Relaxed surfaces of Ni6Ge6P (Pmn21)

Miller indices refer to the conventional cell with roughly a = 3.4 Å, b = 18.2 Å, c = 5.8 Å. A slab's termination, or an adsorbate's site, needn't be the most stable one. Unless it was free, the lattice is the bulk crystal's, which may come from another functional.

A (010) slab (12 Ge, 12 Ni and 2 P atoms), relaxed in r2SCAN:
26
Lattice="3.5299 0 0 0 5.8743 0 0 0 29.315" pbc="T T F"
P 1.765 3.548 6.843
Ge 0 0.516 7.016
Ni 0 4.017 8.117
Ni 1.765 1.844 8.198
Ge 1.765 5.4 9.049
Ge 0 2.41 9.806
Ni 0 4.724 10.721
Ni 1.765 1.124 10.799
Ge 1.765 3.464 11.743
Ge 0 0.512 12.353
Ni 0 4.097 13.324
Ni 1.765 1.79 13.383
Ge 1.765 5.364 14.362
Ge 0 2.427 14.953
Ni 0 4.727 15.932
Ni 1.765 1.16 15.991
Ge 1.765 3.45 16.962
Ge 0 0.527 17.572
Ni 0 4.061 18.516
Ni 1.765 1.787 18.594
Ge 1.765 5.347 19.509
Ge 0 2.463 20.266
Ni 0 4.781 21.117
Ni 1.765 1.08 21.198
Ge 1.765 3.453 22.299
P 0 0.611 22.472
